Relaxed surfaces of RhNi3Te8 (R-3)

Miller indices refer to the conventional cell with roughly a = 9.0 Å, c = 11.1 Å. A slab's termination, or an adsorbate's site, needn't be the most stable one. Unless it was free, the lattice is the bulk crystal's, which may come from another functional.

A (10-11) slab (6 Ni, 2 Rh and 16 Te atoms, net moment 0.2 μB), relaxed in r2SCAN with the first 12 atoms held:
24
Lattice="6.4643 0 0 0.0344 6.4808 0 0 0 25.6959" pbc="T T F"
Te 4.064 0.832 10.392
Te 0.844 2.405 10.395
Rh 0 0 11.229
Ni 3.249 3.24 11.229
Te 5.655 4.076 12.063
Te 2.434 5.649 12.066
Te 5.648 0.856 13.631
Te 2.437 2.431 13.63
Ni 3.249 0.017 14.459
Ni 0.034 3.257 14.459
Te 4.096 4.084 15.287
Te 0.884 5.659 15.287
Te 5.487 0.989 7.149
Te 2.204 2.371 7.13
Ni 3.195 0.142 8.135
Ni 6.41 3.179 8.162
Te 4.011 4.093 8.557
Te 0.751 5.654 8.643
Te 4.032 0.843 17.108
Te 0.845 2.425 17.075
Ni 3.272 3.355 17.566
Rh 0.042 6.416 17.603
Te 5.562 4.122 18.564
Te 2.341 5.575 18.586

A (3-1-21) slab (12 Ni, 4 Rh and 32 Te atoms, net moment 1 μB), relaxed in r2SCAN with the first 20 atoms held:
48
Lattice="6.4643 0 0 0.1027 14.5129 0 0 0 24.8118" pbc="T T F"
Te 0.85 3.968 10.102
Te 2.469 11.234 10.107
Ni 6.465 1.449 10.43
Ni 3.284 8.705 10.43
Te 4.062 2.558 10.804
Te 4.099 6.176 10.752
Te 5.689 9.825 10.805
Te 5.717 13.442 10.757
Rh 6.499 5.803 11.872
Ni 3.318 13.06 11.872
Te 0.844 1.782 12.94
Te 2.471 9.049 12.941
Te 2.434 5.431 12.992
Te 0.918 12.678 12.987
Ni 3.249 2.902 13.315
Ni 6.533 10.158 13.315
Te 4.064 0.373 13.637
Te 5.683 7.639 13.642
Te 5.655 4.021 13.689
Te 4.13 11.267 13.688
Te 0.604 9.606 7.223
Te 2.677 2.332 7.309
Te 2.263 6.117 7.267
Te 1.072 13.387 7.268
Te 5.615 1.03 7.816
Te 4.072 8.273 7.797
Te 5.585 4.816 7.892
Ni 6.389 7.205 7.896
Te 4.176 12.024 7.886
Ni 3.419 14.428 7.923
Ni 3.23 4.324 9.027
Rh 0.084 11.587 9.04
Te 0.916 7.623 10.144
Te 2.358 0.344 10.187
Ni 3.366 7.234 14.718
Rh 6.508 14.47 14.718
Te 2.746 3.05 15.847
Te 0.632 10.362 15.85
Ni 0.404 4.128 15.924
Ni 3.016 11.453 15.926
Ni 3.852 0.735 16.092
Rh 5.928 7.971 16.118
Te 1.502 6.404 16.405
Te 2.016 13.745 16.439
Te 5.119 12.88 16.55
Te 4.83 5.57 16.582
Te 6.044 1.838 16.658
Te 3.643 9.1 16.652

A (10-14) slab (24 Ni, 8 Rh and 64 Te atoms, net moment 5 μB), relaxed in r2SCAN:
96
Lattice="9.1293 0 0 -0.0463 22.3684 0 0 0 24.9426" pbc="T T F"
Te 5.704 5.198 7.842
Te 5.736 16.119 7.828
Te 4.344 19.256 7.796
Te 8.354 2.016 7.91
Te 4.527 7.748 7.878
Te 7.85 14.178 7.881
Te 7.274 20.701 7.912
Te 0.031 17.339 8.31
Te 2.573 0.326 8.432
Te 2.431 3.225 8.398
Te 0.095 6.005 8.398
Te 2.289 14.444 8.526
Ni 6.742 18.316 8.517
Ni 4.897 21.58 8.563
Te 2.304 11.675 8.668
Ni 6.924 7.222 8.785
Ni 2.199 18.46 8.844
Ni 2.234 7.244 8.943
Te 5.672 12.655 9.001
Rh 0.031 22.069 9.041
Te 7.798 9.591 9.064
Te 5.872 1.473 9.172
Ni 0.104 3.701 9.779
Rh 4.631 3.762 9.845
Rh 4.547 14.936 9.911
Ni 0.022 15.067 9.885
Te 1.1 20.094 10.347
Te 1.057 8.842 10.446
Te 3.427 17.235 10.581
Te 3.448 5.993 10.666
Te 0.017 1.374 11.047
Te 4.454 9.798 11.042
Ni 6.744 11.174 11.006
Ni 2.389 0.008 11.08
Te -0.005 12.623 11.094
Te 6.794 18.273 11.081
Te 4.65 21.074 11.052
Ni 6.853 0.204 11.24
Te 6.875 4.15 11.244
Ni 2.239 11.232 11.196
Te 6.823 15.389 11.242
Te 6.836 6.972 11.286
Te 3.408 2.32 11.726
Te 1.09 5.044 11.918
Te 3.358 13.594 11.866
Te 1.053 16.345 11.899
Ni 4.546 18.664 12.422
Rh 9.041 18.751 12.398
Rh 0.018 7.417 12.544
Ni 4.513 7.504 12.521
Te 8.006 9.823 13.044
Te 7.969 21.124 13.025
Te 5.701 12.574 13.076
Te 5.697 1.48 13.217
Ni 2.252 3.596 13.702
Te 2.236 10.779 13.701
Ni 6.82 14.936 13.747
Te 2.223 19.196 13.657
Te 2.184 22.018 13.699
Te 9.064 13.545 13.849
Te 9.088 2.426 13.895
Ni 6.716 3.792 13.862
Te 4.409 5.095 13.89
Te 2.265 7.896 13.862
Ni 2.315 14.994 13.937
Te 4.605 16.37 13.9
Te 5.611 20.175 14.277
Te 5.632 8.933 14.362
Te 8.002 17.326 14.497
Te 7.959 6.074 14.596
Rh 4.512 11.232 15.031
Rh 4.474 0.038 15.098
Ni 9.037 11.101 15.058
Ni 9.001 0.099 15.163
Te 3.233 2.327 15.77
Rh 9.028 4.1 15.902
Te 3.387 13.513 15.942
Te 1.261 16.577 15.878
Ni 6.825 18.924 16
Ni 6.86 7.708 16.099
Ni 2.135 18.946 16.158
Te 6.755 14.493 16.275
Ni 4.162 4.588 16.379
Ni 2.317 7.852 16.426
Te 6.77 11.724 16.417
Te 6.675 0.575 16.545
Te 6.532 3.474 16.511
Te 8.964 20.163 16.545
Te 9.028 8.829 16.633
Te 0.751 1.783 17.033
Te 1.785 5.467 17.031
Te 4.715 6.912 17.147
Te 3.323 10.049 17.114
Te 1.209 11.99 17.061
Te 4.532 18.42 17.064
Te 3.355 20.97 17.1

A (11-23) slab (12 Ni, 4 Rh and 32 Te atoms, net moment 0.3 μB), relaxed in r2SCAN with the first 21 atoms held:
48
Lattice="6.4643 0 0 0.0349 14.4518 0 0 0 24.8563" pbc="T T F"
Te 4.099 6.916 11.139
Te 5.683 14.143 11.15
Te 5.655 3.273 11.187
Te 4.097 10.494 11.178
Rh 0.034 5.797 11.516
Ni 3.284 13.023 11.516
Te 0.879 8.321 11.844
Te 2.437 1.101 11.853
Te 2.434 4.679 11.892
Te 0.885 11.903 11.881
Ni 0.034 1.47 12.964
Ni 3.284 8.696 12.964
Te 5.683 5.489 14.047
Te 4.133 12.713 14.036
Te 4.096 1.839 14.075
Te 5.689 9.071 14.084
Ni 3.283 4.369 14.413
Rh 0.069 11.594 14.413
Te 0.913 14.118 14.741
Te 0.884 3.248 14.779
Te 2.471 6.898 14.75
Te 3.704 4.735 8.232
Te 4.923 8.523 8.233
Te 6.017 11.855 8.225
Te 4.732 1.356 8.25
Te 1.845 9.338 8.418
Te 1.409 2.182 8.451
Ni 5.918 3.661 8.733
Ni 3.783 10.84 8.718
Te 0.57 5.97 8.923
Ni 2.946 7.056 8.899
Rh 0.367 14.243 8.88
Te 2.791 13.182 8.986
Ni 3.307 2.909 10.112
Ni 6.412 10.056 10.117
Te 2.459 10.488 14.685
Ni 0.119 7.274 15.801
Ni 3.298 14.44 15.819
Te 4.248 7.733 16.945
Ni 3.448 10.107 16.938
Te 5.613 0.409 16.959
Te 4.042 3.978 17.002
Te 5.78 11.204 17.026
Rh 6.429 2.885 17.064
Te 2.364 1.789 17.614
Te 0.717 5.391 17.578
Te 1.116 9.02 17.581
Te 2.777 12.492 17.566
